Relaxed structures from a DFT study of C on O's site next to a vacancy of O in HfO2 (P21/c)

They can include metastable forms and reference structures, such as a clean host or a free molecule. Learned potentials proposed many of the starting structures, and made any amorphous part.

A periodic cell (CHf48O94), relaxed in r2SCAN:
143
Lattice="-4.2421 10.3633 -5.2226 4.2421 10.3633 5.2226 11.0983 -5.1817 -5.2226" pbc="T T T"
Hf 7.803 7.591 -8.931
O 6.198 6.586 -8.003
C 6.317 3.901 -7.852
O 6.678 9.159 -7.733
O 8.467 1.715 -7.021
O 3.368 6.915 -7.001
O 8.496 6.885 -7.044
Hf 5.11 7.989 -6.764
Hf -0.014 7.975 -6.745
Hf 5.131 2.756 -6.591
Hf 7.229 5.348 -6.402
Hf 7.33 0.188 -6.31
Hf 2.202 5.387 -6.297
Hf 2.175 10.572 -6.298
Hf 7.327 10.596 -6.326
O -1.15 9.519 -6.062
O 9.051 -0.883 -6.038
O 3.865 4.262 -6.009
O 8.991 4.307 -6.041
O 3.907 9.494 -6.049
O 9.011 9.489 -6.011
O 10.92 -3.818 -5.38
O 5.714 6.49 -5.372
O 5.795 1.288 -5.265
O 10.853 1.338 -5.335
O 0.612 6.514 -5.329
O 10.848 6.514 -5.325
O 0.623 11.711 -5.32
O 5.699 11.658 -5.342
O 10.814 11.721 -5.31
O 1.117 9.023 -5.104
O 6.23 9.013 -5.123
O 6.221 3.83 -5.045
O 8.078 0.856 -4.397
O 2.924 6.042 -4.41
O 8.028 6.041 -4.417
O 2.919 11.21 -4.398
O -2.153 11.251 -4.447
O 8.076 11.346 -4.443
Hf 9.737 4.973 -4.153
Hf 4.617 10.089 -4.159
Hf 9.902 15.479 -4.224
Hf 9.791 -0.214 -4.134
Hf 4.655 4.971 -4.129
Hf -0.467 10.138 -4.127
Hf 9.773 10.146 -4.114
Hf 6.888 2.351 -3.667
Hf 11.987 2.387 -3.705
Hf 1.738 7.541 -3.696
Hf 6.885 7.541 -3.719
Hf 11.979 7.534 -3.687
Hf 6.69 12.643 -3.735
Hf 1.749 12.737 -3.688
Hf 11.862 12.822 -3.658
O 8.603 -1.744 -3.445
O 3.488 3.475 -3.407
O 8.597 3.451 -3.412
O -1.667 8.647 -3.43
O 3.472 8.609 -3.429
O 8.584 8.658 -3.409
O 3.497 13.802 -3.427
O -1.614 13.86 -3.394
O 5.26 11.592 -2.753
O 5.3 1.242 -2.701
O 10.415 1.283 -2.723
O 0.176 6.438 -2.719
O 5.309 6.441 -2.733
O 10.411 6.424 -2.717
O 10.382 11.502 -2.656
O 0.185 11.616 -2.714
O 5.296 16.786 -2.717
O 5.801 -1.273 -2.496
O 0.687 3.932 -2.507
O 5.796 3.925 -2.472
O 10.909 3.926 -2.485
O 10.933 9.043 -2.479
O 0.667 9.1 -2.5
O 5.792 9.115 -2.514
O 0.686 14.293 -2.477
O 5.815 14.264 -2.514
O 7.622 12.154 -1.948
O 2.527 1.734 -1.84
O 7.609 1.723 -1.777
O 12.753 1.696 -1.844
O 12.768 6.828 -1.772
O 2.51 6.899 -1.81
O 7.612 6.915 -1.795
O 2.496 12.088 -1.792
O 2.494 17.284 -1.8
Hf -0.87 2.819 -1.549
Hf 4.228 2.819 -1.511
Hf 9.328 2.807 -1.536
Hf -0.93 7.989 -1.532
Hf 4.233 7.99 -1.533
Hf 9.348 7.974 -1.519
Hf -0.901 13.17 -1.506
Hf 4.196 13.188 -1.508
Hf 1.376 0.209 -1.141
Hf 1.329 5.409 -1.087
Hf 6.445 5.401 -1.088
Hf 11.554 5.357 -1.062
Hf 1.312 10.572 -1.086
Hf 6.473 10.59 -1.112
Hf 1.315 15.786 -1.054
O 3.047 4.313 -0.791
O 8.173 4.331 -0.815
O 3.041 9.482 -0.815
O 8.187 9.523 -0.828
O 3.034 14.691 -0.82
O 13.19 4.156 -0.638
O 4.876 6.531 -0.113
O 10.005 6.488 -0.109
O 4.893 11.701 -0.148
O 0.315 19.425 -0.021
O 10.459 3.8 0.125
O 0.265 3.861 0.104
O 5.367 3.861 0.132
O 0.224 9.037 0.108
O 5.387 9.047 0.078
O 10.469 8.997 0.124
O 0.228 14.207 0.135
O 5.333 14.218 0.106
O 7.181 6.042 0.819
O 2.087 6.083 0.794
O 2.076 11.236 0.794
O 7.226 11.278 0.75
O 2.03 16.39 0.824
O 12.249 5.918 0.916
Hf 3.802 4.984 1.098
Hf 8.892 4.967 1.092
Hf 8.917 10.133 1.097
Hf 3.799 10.156 1.061
Hf 3.744 15.351 1.09
Hf 11.13 7.533 1.543
Hf 6.006 7.566 1.517
Hf 6.016 12.759 1.502
O 7.728 8.637 1.787
O 2.585 8.702 1.841
O 2.607 13.798 1.803
O 4.431 6.453 2.506
O 4.456 11.624 2.463
O 4.936 9.115 2.661
Hf 3.364 7.996 3.693

A periodic cell (CHf48O94, charge -1, net moment 1 μB), relaxed in r2SCAN:
143
Lattice="-4.2421 10.3633 -5.2226 4.2421 10.3633 5.2226 11.0983 -5.1817 -5.2226" pbc="T T T"
Hf 7.772 7.566 -8.927
O 6.164 6.573 -7.989
C 6.472 3.918 -7.814
O 6.674 9.151 -7.73
O 8.498 1.694 -7.026
O 3.36 6.926 -7.001
O 8.492 6.888 -7.047
Hf 5.107 7.991 -6.754
Hf 5.122 2.796 -6.679
Hf -0.015 7.983 -6.747
Hf 7.246 5.349 -6.385
Hf 7.319 0.204 -6.315
Hf 2.202 5.393 -6.304
Hf 2.188 10.579 -6.302
Hf 7.321 10.593 -6.32
O -1.161 9.519 -6.061
O 9.039 -0.888 -6.03
O 3.874 4.286 -6.01
O 9.021 4.312 -6.036
O 3.917 9.51 -6.04
O 9.018 9.487 -6.022
O 10.884 -3.842 -5.357
O 5.714 6.504 -5.353
O 5.772 1.311 -5.295
O 10.855 1.335 -5.337
O 0.615 6.518 -5.333
O 10.85 6.514 -5.329
O 0.627 11.708 -5.326
O 5.728 11.681 -5.342
O 10.821 11.71 -5.321
O 6.215 3.843 -5.05
O 1.121 9.026 -5.107
O 6.235 9.021 -5.117
O 8.068 0.866 -4.406
O 2.924 6.044 -4.406
O 8.04 6.042 -4.395
O -2.157 11.242 -4.441
O 2.927 11.221 -4.399
O 8.08 11.297 -4.433
Hf 9.855 15.394 -4.163
Hf 9.781 -0.216 -4.134
Hf 4.655 4.967 -4.132
Hf 9.745 4.968 -4.146
Hf -0.463 10.137 -4.133
Hf 4.646 10.128 -4.147
Hf 9.782 10.141 -4.121
Hf 6.878 2.363 -3.685
Hf 11.985 2.382 -3.704
Hf 1.75 7.549 -3.698
Hf 6.883 7.54 -3.716
Hf 11.982 7.537 -3.689
Hf 1.752 12.738 -3.688
Hf 6.812 12.7 -3.706
Hf 11.887 12.823 -3.656
O 8.589 -1.719 -3.427
O 8.597 3.45 -3.415
O 3.482 3.467 -3.41
O -1.627 8.625 -3.441
O 3.482 8.626 -3.43
O 8.59 8.649 -3.414
O -1.623 13.843 -3.41
O 3.484 13.811 -3.426
O 5.298 1.253 -2.711
O 10.412 1.277 -2.727
O 0.192 6.433 -2.722
O 5.305 6.441 -2.729
O 10.414 6.425 -2.716
O 10.392 11.517 -2.678
O 0.185 11.614 -2.719
O 5.281 11.616 -2.737
O 5.295 16.798 -2.722
O 5.794 -1.256 -2.496
O 0.683 3.925 -2.498
O 5.791 3.927 -2.474
O 10.908 3.923 -2.488
O 0.681 9.103 -2.498
O 5.795 9.117 -2.512
O 10.93 9.053 -2.484
O 0.68 14.29 -2.483
O 5.793 14.284 -2.502
O 7.611 12.1 -1.876
O 2.512 1.736 -1.82
O 7.609 1.729 -1.784
O 12.744 1.702 -1.833
O 2.508 6.905 -1.804
O 7.606 6.917 -1.791
O 12.755 6.85 -1.785
O 2.495 12.089 -1.793
O 2.495 17.284 -1.799
Hf -0.88 2.808 -1.532
Hf 4.224 2.814 -1.514
Hf 9.335 2.807 -1.526
Hf -0.917 7.988 -1.533
Hf 4.232 7.992 -1.534
Hf 9.341 7.98 -1.519
Hf -0.905 13.166 -1.516
Hf 4.213 13.178 -1.518
Hf 1.349 0.208 -1.12
Hf 1.327 5.404 -1.089
Hf 6.441 5.4 -1.086
Hf 11.552 5.373 -1.061
Hf 1.316 10.574 -1.086
Hf 6.458 10.591 -1.107
Hf 1.322 15.78 -1.056
O 3.049 4.318 -0.8
O 8.165 4.324 -0.813
O 3.046 9.492 -0.819
O 8.174 9.51 -0.818
O 3.042 14.684 -0.823
O 13.212 4.203 -0.708
O 4.87 6.523 -0.114
O 9.98 6.502 -0.113
O 4.879 11.698 -0.129
O 0.3 19.407 -0.011
O 10.46 3.828 0.123
O 0.256 3.852 0.108
O 5.36 3.855 0.129
O 0.241 9.032 0.111
O 5.372 9.031 0.087
O 10.469 9.011 0.119
O 0.237 14.202 0.126
O 5.342 14.212 0.111
O 7.176 6.039 0.819
O 2.077 6.068 0.8
O 2.071 11.227 0.802
O 7.198 11.251 0.784
O 2.042 16.378 0.817
O 12.248 5.981 0.876
Hf 3.794 4.975 1.098
Hf 8.898 4.964 1.094
Hf 3.797 10.149 1.068
Hf 8.911 10.145 1.089
Hf 3.752 15.343 1.088
Hf 11.124 7.544 1.535
Hf 6.006 7.561 1.517
Hf 6.008 12.751 1.513
O 7.73 8.634 1.787
O 2.597 8.673 1.819
O 2.613 13.796 1.804
O 4.433 6.446 2.501
O 4.444 11.618 2.48
O 4.934 9.112 2.67
Hf 3.362 7.992 3.693

A periodic cell (CHf48O94, charge -2), relaxed in r2SCAN:
143
Lattice="-4.2421 10.3633 -5.2226 4.2421 10.3633 5.2226 11.0983 -5.1817 -5.2226" pbc="T T T"
Hf 7.725 7.514 -8.91
C 6.661 4.012 -7.779
O 6.67 9.103 -7.726
O 8.524 1.697 -7.022
O 3.377 6.904 -7.023
O 8.487 6.901 -7.037
Hf 5.145 2.878 -6.802
Hf -0.014 7.991 -6.754
Hf 5.11 7.972 -6.752
Hf 7.31 0.233 -6.322
Hf 2.2 5.391 -6.306
Hf 7.298 5.375 -6.341
Hf 2.201 10.58 -6.311
Hf 7.309 10.577 -6.314
O -1.169 9.519 -6.064
O 9.031 -0.875 -6.032
O 3.88 4.301 -5.999
O 9.09 4.332 -6.025
O 3.931 9.518 -6.048
O 9.025 9.491 -6.031
O 5.729 6.514 -5.369
O 10.862 -3.84 -5.303
O 5.758 1.34 -5.332
O 10.857 1.336 -5.334
O 0.62 6.52 -5.337
O 10.858 6.52 -5.327
O 0.632 11.704 -5.335
O 5.73 11.69 -5.343
O 10.823 11.706 -5.333
O 1.128 9.026 -5.115
O 6.235 9.022 -5.113
O 6.213 3.855 -5.047
O 8.055 0.863 -4.407
O 2.929 6.053 -4.409
O -2.149 11.231 -4.436
O 2.925 11.215 -4.399
O 8.044 11.219 -4.422
O 8.063 6.045 -4.342
Hf 9.772 -0.228 -4.134
Hf 4.655 4.956 -4.138
Hf 9.769 4.963 -4.131
Hf -0.452 10.141 -4.14
Hf 4.66 10.144 -4.14
Hf 9.783 10.154 -4.13
Hf 9.817 15.311 -4.12
Hf 6.867 2.373 -3.707
Hf 11.987 2.372 -3.701
Hf 6.888 7.548 -3.708
Hf 1.757 7.553 -3.698
Hf 11.988 7.551 -3.693
Hf 1.755 12.737 -3.691
Hf 6.873 12.728 -3.692
Hf 11.93 12.843 -3.658
O -1.573 8.603 -3.455
O 8.594 -1.725 -3.424
O 8.603 3.441 -3.426
O 3.472 3.467 -3.405
O 3.49 8.629 -3.433
O 8.602 8.64 -3.416
O -1.632 13.833 -3.406
O 3.48 13.807 -3.433
O 8.483 13.864 -3.442
O 5.296 1.261 -2.724
O 10.41 1.251 -2.725
O 0.207 6.427 -2.722
O 5.307 6.442 -2.735
O 10.426 6.434 -2.711
O 0.187 11.612 -2.723
O 5.261 11.614 -2.721
O 10.403 11.571 -2.711
O 5.3 16.803 -2.725
O 5.797 -1.246 -2.501
O 0.681 3.92 -2.488
O 5.784 3.927 -2.475
O 10.909 3.918 -2.498
O 0.705 9.108 -2.496
O 5.8 9.115 -2.508
O 10.923 9.088 -2.494
O 0.687 14.287 -2.489
O 5.767 14.293 -2.494
O 2.503 1.733 -1.808
O 7.603 1.737 -1.79
O 12.727 1.715 -1.81
O 2.508 6.908 -1.795
O 7.596 6.933 -1.773
O 12.738 6.9 -1.796
O 2.488 12.098 -1.788
O 7.598 12.068 -1.832
O 2.498 17.288 -1.798
Hf -0.887 2.807 -1.512
Hf 4.22 2.81 -1.515
Hf 9.335 2.808 -1.525
Hf -0.892 7.991 -1.528
Hf 4.232 7.993 -1.532
Hf 9.341 7.99 -1.52
Hf -0.908 13.173 -1.528
Hf 4.219 13.17 -1.521
Hf 1.329 0.21 -1.093
Hf 1.325 5.395 -1.084
Hf 6.435 5.403 -1.089
Hf 11.568 5.392 -1.069
Hf 1.32 10.577 -1.083
Hf 6.451 10.596 -1.102
Hf 1.324 15.78 -1.06
O 3.048 4.316 -0.802
O 8.152 4.323 -0.821
O 13.262 4.293 -0.841
O 3.061 9.51 -0.827
O 8.17 9.507 -0.815
O 3.049 14.687 -0.827
O 4.865 6.518 -0.118
O 9.959 6.515 -0.11
O 4.868 11.699 -0.108
O 0.278 19.389 -0.003
O 0.245 3.85 0.114
O 5.355 3.848 0.125
O 10.444 3.844 0.103
O 0.279 9.026 0.119
O 5.364 9.021 0.096
O 10.475 9.024 0.109
O 0.242 14.208 0.117
O 5.348 14.21 0.117
O 2.066 6.045 0.812
O 7.168 6.031 0.822
O 12.273 6.06 0.812
O 2.069 11.22 0.818
O 7.178 11.232 0.81
O 2.05 16.377 0.814
Hf 3.784 4.957 1.103
Hf 8.899 4.962 1.088
Hf 3.797 10.143 1.077
Hf 8.911 10.159 1.075
Hf 3.758 15.342 1.086
Hf 11.12 7.547 1.518
Hf 6.006 7.559 1.515
Hf 6.001 12.744 1.527
O 2.624 8.625 1.776
O 7.74 8.628 1.779
O 2.623 13.799 1.799
O 4.437 6.438 2.496
O 4.43 11.614 2.508
O 4.94 9.113 2.677
Hf 3.359 7.991 3.685
